Relaxed crystal structures

CuNiFeKrS4 (P21/m), relaxed in r2SCAN+rVV10:
{"group": "P2_1/m", "cell": {"a": 4.397, "b": 3.838, "c": 21.728, "beta": 90.63}, "sites": [["Cu", "2e", 0.202, 0.25, 0.0039], ["Ni", "2e", 0.7321, 0.25, 0.1519], ["Fe", "2e", 0.7656, 0.25, 0.7664], ["Kr", "2e", 0.7468, 0.25, 0.4408], ["S", "2e", 0.2324, 0.25, 0.1721], ["S", "2e", 0.2665, 0.25, 0.7949], ["S", "2e", 0.7184, 0.25, 0.0508], ["S", "2e", 0.7594, 0.25, 0.6735]]}

CuNiFeKrS4 (P21/m), relaxed in r2SCAN+rVV10:
{"group": "P2_1/m", "cell": {"a": 6.161, "b": 3.547, "c": 14.696, "beta": 90.1}, "sites": [["Ni", "2e", 0.253, 0.25, 0.0004], ["S", "2e", 0.5834, 0.25, 0.0761], ["S", "2e", 0.0837, 0.75, 0.0775], ["Cu", "2e", 0.5736, 0.25, 0.2263], ["Fe", "2e", 0.0861, 0.75, 0.2308], ["S", "2e", 0.9144, 0.25, 0.2784], ["S", "2e", 0.4138, 0.75, 0.2838], ["Kr", "2e", 0.2498, 0.25, 0.5029]]}

CuNiFeKrS4 (C2/m), relaxed in r2SCAN+rVV10:
{"group": "C2/m", "cell": {"a": 6.158, "b": 3.575, "c": 28.784, "beta": 91.36}, "sites": [["Cu", "4i", 0.1576, 0, 0.4343], ["Ni", "4i", 0.1676, 0, 0.6815], ["Fe", "4i", 0.4846, 0, 0.7992], ["Kr", "4i", 0.161, 0, 0.9426], ["S", "4i", 0.1631, 0, 0.3583], ["S", "4i", 0.1852, 0, 0.1698], ["S", "4i", 0.4961, 0, 0.4638], ["S", "4i", 0.4998, 0, 0.2775]]}

NiS2 (Pbca), no spin, relaxed in r2SCAN+rVV10:
{"group": "Pbca", "cell": {"a": 5.24, "b": 5.315, "c": 6.945}, "sites": [["Ni", "4a", 0, 0, 0], ["S", "8c", 0.1163, 0.1213, 0.4187]]}

CuNiFeKrS4 (C2/m), relaxed in r2SCAN+rVV10:
{"group": "C2/m", "cell": {"a": 6.248, "b": 3.609, "c": 56.257, "beta": 90.89}, "sites": [["Cu", "4i", 0.0071, 0, 0.1551], ["Cu", "4i", 0.316, 0, 0.7798], ["Ni", "4i", 0.0044, 0, 0.2792], ["Ni", "4i", 0.334, 0, 0.0386], ["Fe", "4i", 0.3169, 0, 0.3391], ["Fe", "4i", 0.3251, 0, 0.9012], ["Kr", "4i", 0.0131, 0, 0.5882], ["Kr", "4i", 0.329, 0, 0.4706], ["S", "4i", 0.001, 0, 0.0183], ["S", "4i", 0.0055, 0, 0.115], ["S", "4i", 0.324, 0, 0.7409], ["S", "4i", 0.3274, 0, 0.9401], ["S", "4i", 0.3346, 0, 0.3], ["S", "4i", 0.3426, 0, 0.1685], ["S", "4i", 0.3474, 0, 0.2057], ["S", "4i", 0.3547, 0, 0.6457]]}

CuNiFeKrS4 (P1), relaxed in r2SCAN+rVV10:
{"group": "P1", "cell": {"a": 5.365, "b": 5.428, "c": 32.569, "alpha": 88.21, "beta": 89.8, "gamma": 89.98}, "sites": [["Ni", "1a", 0, 0.115, 0], ["Ni", "1a", 0.5097, 0.6161, 0.0034], ["S", "1a", 0.6248, -0.0104, -0.0172], ["S", "1a", 0.8809, 0.49, -0.0151], ["S", "1a", 0.118, 0.7394, 1.0169], ["S", "1a", 0.3813, 0.2358, 1.0126], ["Cu", "1a", 0.3114, 0.1111, 0.077], ["Cu", "1a", 0.8567, 0.6482, 0.0697], ["S", "1a", 0.0166, 0.3239, 0.1057], ["S", "1a", 0.539, 0.8081, 0.1029], ["Fe", "1a", -0.2215, 0.0548, 0.1432], ["Fe", "1a", 0.2829, 0.5574, 0.1431], ["S", "1a", 0.0318, 0.802, 0.1804], ["S", "1a", 0.5302, 0.2991, 0.1805], ["Cu", "1a", 0.28, 0.043, 0.2191], ["Cu", "1a", -0.2201, 0.5441, 0.2187], ["S", "1a", 0.0272, 0.2866, 0.2571], ["S", "1a", 0.5317, 0.7865, 0.2573], ["Fe", "1a", -0.2223, 0.0325, 0.295], ["Fe", "1a", 0.2768, 0.5314, 0.2944], ["S", "1a", 0.0349, 0.781, 0.3339], ["S", "1a", 0.508, 0.2594, 0.3329], ["Cu", "1a", 0.3512, -0.0719, 0.3689], ["Cu", "1a", -0.1888, 0.4735, 0.3598], ["Ni", "1a", 0.0268, 0.9152, 0.4401], ["Ni", "1a", 0.5404, 0.4124, 0.4422], ["S", "1a", 0.1425, 0.5174, 0.4564], ["S", "1a", 0.4258, 0.0218, 0.4584], ["S", "1a", 0.6263, 0.7939, 0.4167], ["S", "1a", 0.9178, 0.2979, 0.4191], ["Fe", "1a", 0.5323, 0.9099, 0.5245], ["Fe", "1a", 0.0343, 0.4085, 0.5243], ["S", "1a", 0.4146, 0.2865, 0.5411], ["S", "1a", 0.1507, 0.7858, 0.5409], ["S", "1a", 0.9137, 0.029, 0.5073], ["S", "1a", 0.6528, 0.5317, 0.5078], ["Ni", "1a", 0.0421, 0.8921, 0.6064], ["Ni", "1a", 0.5193, 0.3917, 0.6065], ["S", "1a", 0.1311, 0.5065, 0.6311], ["S", "1a", 0.4289, 0.0069, 0.6313], ["S", "1a", 0.6346, 0.7972, 0.5913], ["S", "1a", 0.9279, 0.2973, 0.5909], ["Kr", "1a", 0.014, -0.0068, 0.7177], ["Kr", "1a", 0.5399, 0.4933, 0.7177], ["Kr", "1a", 0.5249, -0.0232, 0.8049], ["Kr", "1a", 0.0255, 0.4767, 0.8049], ["Kr", "1a", 0.0353, -0.0404, 0.893], ["Kr", "1a", 0.5135, 0.4609, 0.8915]]}

CuNiFeS4 (Imma), relaxed in r2SCAN+rVV10:
{"group": "Imma", "cell": {"a": 6.792, "b": 6.54, "c": 9.592}, "sites": [["Fe", "4a", 0, 0, 0], ["Ni", "4d", 0.25, 0.25, 0.75], ["Cu", "4e", 0, 0.25, 0.3776], ["S", "8h", 0, 0.9796, 0.2364], ["S", "8i", 0.2302, 0.25, 0.9885]]}

CuNiFeS4 (Imma), relaxed in r2SCAN+rVV10:
{"group": "Imma", "cell": {"a": 6.808, "b": 6.876, "c": 9.628}, "sites": [["Cu", "4a", 0, 0, 0], ["Ni", "4d", 0.25, 0.25, 0.75], ["Fe", "4e", 0, 0.25, 0.372], ["S", "8h", 0, 0.9823, 0.2452], ["S", "8i", 0.2402, 0.25, 0.9918]]}

CuNiFeKrS4 (P-3), relaxed in r2SCAN+rVV10:
{"group": "P-3", "cell": {"a": 6.766, "c": 41.107}, "sites": [["Ni", "1a", 0, 0, 0], ["Ni", "3e", 0.5, 0, 0], ["S", "6g", 0.8249, 0.1751, 0.0317], ["S", "2d", "1/3", "2/3", 0.0298], ["Cu", "2c", 0, 0, 0.0576], ["Fe", "2d", "2/3", "1/3", 0.0729], ["Cu", "2d", "1/3", "2/3", 0.0837], ["S", "6g", 0.5074, 0.4926, 0.106], ["S", "2c", 0, 0, 0.1093], ["Fe", "6g", 0.8342, 0.1658, 0.1383], ["S", "6g", 0.1564, 0.8436, 0.1692], ["S", "2d", "2/3", "1/3", 0.1673], ["Cu", "2d", "1/3", "2/3", 0.1887], ["Fe", "2c", 0, 0, 0.2009], ["Cu", "2d", "2/3", "1/3", 0.222], ["S", "6g", 0.8504, 0.1496, 0.2375], ["S", "2d", "1/3", "2/3", 0.2424], ["Ni", "6g", 0.1675, 0.8325, 0.2696], ["S", "6g", 0.485, 0.515, 0.3009], ["S", "2c", 0, 0, 0.2975], ["Cu", "2d", "2/3", "1/3", 0.2953], ["Kr", "2d", "1/3", "2/3", 0.3846], ["Kr", "2d", "2/3", "1/3", 0.381], ["Kr", "6g", 0.3327, 0.0023, 0.4606]]}

CuNiFeKrS4 (P1), relaxed in r2SCAN+rVV10:
{"group": "P1", "cell": {"a": 6.601, "b": 6.688, "c": 35.773, "alpha": 92.9, "beta": 92.39, "gamma": 90.02}, "sites": [["Cu", "1a", 0, 0, 0], ["Cu", "1a", 0.014, 0.5182, 0.0746], ["Cu", "1a", 0.4069, 0.3892, 0.5996], ["Cu", "1a", 0.4217, 0.9064, 0.6651], ["Cu", "1a", 0.4677, 0.4617, 0.8673], ["Cu", "1a", 0.4837, 0.981, 0.9368], ["Cu", "1a", 0.5695, 0.5336, 0.1262], ["Cu", "1a", 0.8907, 0.3711, 0.5277], ["Cu", "1a", 0.9371, 0.9265, 0.7331], ["Cu", "1a", 0.9522, 0.444, 0.7999], ["Ni", "1a", 0.2415, 0.4897, 0.9696], ["Ni", "1a", 0.2586, 0.0266, 0.1009], ["Ni", "1a", 0.3848, 0.1173, 0.5015], ["Ni", "1a", 0.3848, 0.6104, 0.5017], ["Ni", "1a", 0.4446, 0.1868, 0.7666], ["Ni", "1a", 0.4446, 0.6863, 0.7666], ["Ni", "1a", 0.7418, 0.4897, 0.9692], ["Ni", "1a", 0.7749, 0.0262, 0.1], ["Ni", "1a", 0.9141, 0.1469, 0.6312], ["Ni", "1a", 0.9141, 0.6473, 0.6313], ["Fe", "1a", 0.1539, 0.8803, 0.564], ["Fe", "1a", 0.179, 0.4163, 0.6992], ["Fe", "1a", 0.2105, 0.954, 0.8338], ["Fe", "1a", 0.5084, 0.2538, 0.0362], ["Fe", "1a", 0.5086, 0.7642, 0.0362], ["Fe", "1a", 0.6438, 0.8803, 0.564], ["Fe", "1a", 0.6798, 0.4163, 0.6992], ["Fe", "1a", 0.709, 0.954, 0.8338], ["Fe", "1a", 0.9759, 0.2215, 0.9017], ["Fe", "1a", 0.976, 0.7214, 0.9016], ["Kr", "1a", 0.316, 0.4543, 0.2465], ["Kr", "1a", 0.3376, 0.9462, 0.1967], ["Kr", "1a", 0.3441, 0.965, 0.3026], ["Kr", "1a", 0.3512, 0.4775, 0.3589], ["Kr", "1a", 0.3644, 0.9908, 0.408], ["Kr", "1a", 0.792, 0.5709, 0.1918], ["Kr", "1a", 0.8358, 0.6169, 0.3026], ["Kr", "1a", 0.8398, 0.097, 0.2462], ["Kr", "1a", 0.854, 0.1344, 0.3589], ["Kr", "1a", 0.8646, 0.645, 0.4139], ["S", "1a", 0.0182, 0.8087, 0.1096], ["S", "1a", 0.0188, 0.249, 0.1104], ["S", "1a", 0.1424, 0.8959, 0.6276], ["S", "1a", 0.1434, 0.3984, 0.6358], ["S", "1a", 0.1628, 0.3617, 0.4929], ["S", "1a", 0.1633, 0.8634, 0.4999], ["S", "1a", 0.2091, 0.9719, 0.8978], ["S", "1a", 0.2103, 0.4702, 0.9054], ["S", "1a", 0.2126, 0.4355, 0.7625], ["S", "1a", 0.2144, 0.9377, 0.7705], ["S", "1a", 0.2728, 0.508, 0.0343], ["S", "1a", 0.2739, 0.0093, 0.0377], ["S", "1a", 0.3988, 0.1119, 0.5633], ["S", "1a", 0.3988, 0.6488, 0.5637], ["S", "1a", 0.43, 0.1859, 0.702], ["S", "1a", 0.4303, 0.649, 0.7026], ["S", "1a", 0.459, 0.1839, 0.8305], ["S", "1a", 0.4589, 0.7206, 0.8308], ["S", "1a", 0.4927, 0.2627, 0.9736], ["S", "1a", 0.4929, 0.7196, 0.9736], ["S", "1a", 0.519, 0.243, 0.1013], ["S", "1a", 0.5186, 0.8096, 0.1008], ["S", "1a", 0.6028, 0.3619, 0.4929], ["S", "1a", 0.6055, 0.8635, 0.4999], ["S", "1a", 0.6748, 0.4356, 0.7625], ["S", "1a", 0.6766, 0.9378, 0.7705], ["S", "1a", 0.6841, 0.8958, 0.6276], ["S", "1a", 0.6869, 0.3983, 0.6358], ["S", "1a", 0.7395, 0.0094, 0.037], ["S", "1a", 0.7403, 0.508, 0.0337], ["S", "1a", 0.7407, 0.9716, 0.8978], ["S", "1a", 0.743, 0.4699, 0.9052], ["S", "1a", 0.8995, 0.1122, 0.5662], ["S", "1a", 0.8994, 0.6501, 0.5666], ["S", "1a", 0.9286, 0.1838, 0.6957], ["S", "1a", 0.9288, 0.6473, 0.6961], ["S", "1a", 0.9607, 0.1872, 0.8376], ["S", "1a", 0.9605, 0.7201, 0.8379], ["S", "1a", 0.9904, 0.2599, 0.9646], ["S", "1a", 0.9908, 0.7189, 0.9652]]}

CuNiFeKrS4 (P-1), relaxed in r2SCAN+rVV10:
{"group": "P-1", "cell": {"a": 6.741, "b": 6.741, "c": 41.214, "alpha": 89.9, "beta": 90.18, "gamma": 120.64}, "sites": [["Ni", "1a", 0, 0, 0], ["Fe", "1d", 0.5, 0, 0], ["Fe", "1c", 0, 0.5, 0], ["Ni", "1e", 0.5, 0.5, 0], ["S", "2i", 0.8243, 0.1763, 0.0319], ["S", "2i", 0.8255, 0.6452, 0.0316], ["S", "2i", 0.3554, 0.1751, 0.0316], ["S", "2i", 0.3334, 0.6672, 0.0297], ["Cu", "2i", 0.0019, -0.0009, 0.0573], ["Ni", "2i", 0.6672, 0.334, 0.0689], ["Cu", "2i", 0.3354, 0.6661, 0.085], ["S", "2i", 0.5148, 0.487, 0.1045], ["S", "2i", 0.5132, 0.0277, 0.104], ["S", "2i", 0.9741, 0.4886, 0.104], ["S", "2i", 0.0017, 1.0002, 0.1089], ["Ni", "2i", 0.8348, 0.1676, 0.1362], ["Fe", "2i", 0.838, 0.666, 0.1369], ["Fe", "2i", 0.3364, 0.1644, 0.1369], ["S", "2i", 0.1624, 0.8406, 0.1684], ["S", "2i", 0.1567, 0.3031, 0.168], ["S", "2i", 0.6998, 0.8462, 0.168], ["S", "2i", 0.672, 0.3309, 0.1656], ["Cu", "2i", 0.3415, 0.6618, 0.1869], ["Fe", "2i", 0.0091, 0.9944, 0.2012], ["Cu", "2i", 0.6769, 0.327, 0.2201], ["S", "2i", 0.8598, 0.1443, 0.2367], ["S", "2i", 0.8597, 0.6933, 0.2368], ["S", "2i", 0.3108, 0.1444, 0.2368], ["S", "2i", 0.3434, 0.6607, 0.2407], ["Fe", "2i", 0.1796, 0.8251, 0.2702], ["Ni", "2i", 0.1779, 0.3284, 0.2691], ["Ni", "2i", 0.6763, 0.8268, 0.2691], ["S", "2i", 0.4917, 0.5135, 0.3017], ["S", "2i", 0.4988, 0.9658, 0.3007], ["S", "2i", 0.0394, 0.5064, 0.3007], ["S", "2i", 0.0098, 0.9954, 0.2981], ["Cu", "2i", 0.6725, 0.3327, 0.2971], ["Kr", "2i", 0.3359, 0.6714, 0.3843], ["Kr", "2i", 0.6686, 0.3385, 0.3814], ["Kr", "2i", 0.333, 0.0032, 0.4606], ["Kr", "2i", -0.0011, 0.3323, 0.4606], ["Kr", "2i", 0.6696, 0.6687, 0.4607]]}

CuNiFeS4 (C2/m), relaxed in r2SCAN+rVV10:
{"group": "C2/m", "cell": {"a": 6.238, "b": 3.589, "c": 43.148, "beta": 91.32}, "sites": [["Cu", "4i", 0.1493, 0, 0.2865], ["Cu", "4i", 0.1714, 0, 0.6282], ["Ni", "4i", 0.165, 0, 0.4492], ["Ni", "4i", 0.4851, 0, 0.1346], ["Fe", "4i", 0.1606, 0, 0.0565], ["Fe", "4i", 0.1839, 0, 0.7873], ["S", "4i", 0.1459, 0, 0.2343], ["S", "4i", 0.1515, 0, 0.1074], ["S", "4i", 0.1674, 0, 0.9639], ["S", "4i", 0.1696, 0, 0.5774], ["S", "4i", 0.1818, 0, 0.838], ["S", "4i", 0.4852, 0, 0.3043], ["S", "4i", 0.4921, 0, 0.3527], ["S", "4i", 0.4983, 0, 0.476]]}

CuNiFeKrS4 (P21/c), relaxed in r2SCAN+rVV10:
{"group": "P2_1/c", "cell": {"a": 31.244, "b": 7.11, "c": 6.141, "beta": 94.15}, "sites": [["Cu", "4e", 0.061, 0.126, 0.1038], ["Cu", "4e", 0.061, 0.6257, 0.1074], ["Ni", "4e", 0.1679, 0.1266, 0.4746], ["Ni", "4e", 0.1676, 0.6249, 0.4751], ["Fe", "4e", 0.2769, 0.1261, 0.8407], ["Fe", "4e", 0.2773, 0.6201, 0.841], ["Kr", "4e", 0.4086, 0.0914, 0.2164], ["Kr", "4e", 0.4668, 0.5897, 0.2378], ["S", "4e", 0.0329, 0.1246, 0.7606], ["S", "4e", 0.0339, 0.6238, 0.7629], ["S", "4e", 0.1313, 0.1312, 0.1239], ["S", "4e", 0.1312, 0.6222, 0.1352], ["S", "4e", 0.2072, 0.1245, 0.8208], ["S", "4e", 0.205, 0.6218, 0.8211], ["S", "4e", 0.3046, 0.6264, 0.5227], ["S", "4e", 0.3064, 0.1218, 0.5171]]}
